Relaxed point defects in Gd3Y5O12 (P1)

Each is one defect in a periodic cell, named by the atoms that it adds and removes. Nearby atoms may have rearranged, and its site needn't be the most stable one. Unless it was free, the lattice is the bulk crystal's, which may come from another functional.

One O vacancy (Gd12O47Y20, net moment 28 μB), relaxed in r2SCAN:
79
Lattice="6.1619 8.7217 -0.0001 -6.1539 4.3639 7.5588 6.177 8.7264 15.118" pbc="T T T"
Gd 0.409 2.987 1.895
Gd 0.412 6.27 3.289
O 2.775 6.457 3.292
O 5.302 10.608 3.474
Y 3.088 10.893 3.796
O 1.037 4.122 3.871
O 0.772 7.26 5.301
Y 3.087 7.212 5.426
O 5.295 7.655 5.364
Y 6.19 11.564 5.427
O 2.735 9.46 5.53
O -2.152 3.372 5.59
Gd 0.364 9.498 5.589
O 0.86 4.228 7.007
O -2.049 6.186 7.109
Y -2.676 8.445 7.076
Y 0.212 6.4 7.33
Y 3.373 10.751 7.308
O 5.595 10.443 7.407
O 2.482 6.643 7.541
O -0.469 8.571 7.619
O 2.606 9.436 8.998
Y 6.181 12.006 8.965
O -3.516 7.776 9.055
O 3.876 12.091 9.099
Y -2.66 5.593 9.203
Gd 0.382 9.926 9.227
O 1.279 13.89 9.309
O -0.316 5.5 9.372
O -0.844 11.859 9.353
O 8.384 11.867 9.386
Gd 3.495 7.354 9.453
O -0.595 8.642 10.789
Gd 3.497 10.639 10.849
O 5.857 10.811 10.854
O 8.391 14.98 11.034
Y -2.863 8.586 11.087
Y 0.195 12.948 11.099
O 1.253 10.924 11.19
O 3.842 15.093 11.311
Y 6.182 15.252 11.347
O 4.107 8.493 11.428
Gd 0.018 9.811 12.764
O 1.251 14.025 12.816
O 3.848 11.662 12.851
O 8.388 12.01 12.929
Y 6.177 11.582 12.974
Y 9.268 15.928 12.998
O -2.214 9.411 13.113
O 5.857 13.811 13.057
O 0.904 7.743 13.154
Gd 3.494 13.898 13.221
O 3.923 8.616 14.566
Y 0.416 12.804 14.634
O 1.029 10.55 14.662
O 4.135 15.447 14.789
Y 3.29 10.774 14.889
Y 6.398 15.12 14.868
O 8.664 14.805 14.963
Gd -3.059 8.729 15.12
Gd 6.163 8.754 15.103
O 5.557 11.013 15.096
O 2.601 12.933 15.193
Y 9.261 16.37 16.51
O -0.433 12.145 16.616
O 5.717 13.781 16.59
O 6.941 16.459 16.649
Y 0.43 9.964 16.763
Gd 3.488 14.313 16.775
O 2.77 9.867 16.931
O 4.375 18.251 16.874
O 2.491 13.003 18.361
Y 0.223 12.942 18.668
Y 3.275 17.308 18.667
O 4.347 15.29 18.754
O 6.929 19.442 18.856
Gd 3.104 14.163 20.335
O 4.321 18.38 20.371
O 0.862 13.804 20.68

One Y vacancy (Gd12O48Y19, net moment 27 μB), relaxed in r2SCAN:
79
Lattice="6.1619 8.7217 -0.0001 -6.1539 4.3639 7.5588 6.177 8.7264 15.118" pbc="T T T"
O 5.294 7.531 1.827
Gd 0.385 2.968 1.925
Gd 0.395 6.271 3.347
O 2.753 6.441 3.309
O 5.303 10.588 3.521
Y 3.084 10.854 3.761
O 1.039 4.139 3.919
O 0.761 7.317 5.305
Y 3.099 7.221 5.42
O 5.304 7.632 5.355
Y 6.158 11.546 5.432
O 2.754 9.439 5.507
O -2.184 3.377 5.588
Gd 0.397 9.555 5.664
O 0.862 4.237 6.962
O -2.15 6.274 7.053
Y -2.626 8.505 7.209
O 1.028 11.062 7.242
Y 0.207 6.399 7.291
O 5.548 10.431 7.349
Y 3.284 10.763 7.324
O 2.471 6.624 7.522
O -0.49 8.566 7.661
Y 6.158 11.97 8.919
O 2.654 9.432 9.031
O -3.487 7.783 9.116
O 3.851 12.132 9.06
Y -2.656 5.602 9.209
Gd 0.437 10.004 9.208
O -0.32 5.527 9.305
O 1.323 13.894 9.342
Gd 3.522 7.401 9.427
O 5.826 10.61 10.53
O -0.585 8.639 10.757
Gd 3.609 10.654 10.898
O 8.409 15.011 10.969
Y -2.86 8.588 11.121
Y 0.209 12.93 11.09
Y 0.06 6.601 11.209
O 1.248 10.912 11.17
O 3.964 15.033 11.362
O 4.113 8.45 11.465
Gd 0.047 9.811 12.752
O 3.627 11.722 12.836
O 1.248 14.036 12.825
O 7.823 12.752 12.947
O 6.737 13.522 13.043
Y 9.241 15.903 12.993
O 0.841 7.63 13.138
O -2.186 9.413 13.105
Gd 3.372 13.833 13.212
O 3.909 8.572 14.534
O 1 10.514 14.659
Y 0.379 12.786 14.655
O 4.212 15.384 14.719
Y 3.324 10.774 14.836
O 8.687 14.828 15.028
Y 6.443 15.161 15.003
Gd -3.057 8.714 15.065
Gd 6.163 8.828 15.072
O 2.549 12.954 15.211
O 5.391 10.91 15.413
Y 9.293 16.401 16.54
O -0.429 12.1 16.61
O 5.715 13.811 16.647
O 6.927 16.45 16.688
Y 0.444 9.981 16.77
Gd 3.474 14.299 16.766
O 4.375 18.23 16.838
O 2.732 9.846 16.932
O 2.252 16.245 16.886
O 2.541 12.965 18.324
Y 3.303 17.372 18.531
Y 0.23 12.984 18.694
O 4.261 15.351 18.812
O 6.917 19.417 18.877
Gd 3.094 14.037 20.322
O 4.253 18.303 20.397
O 1.018 13.58 20.696
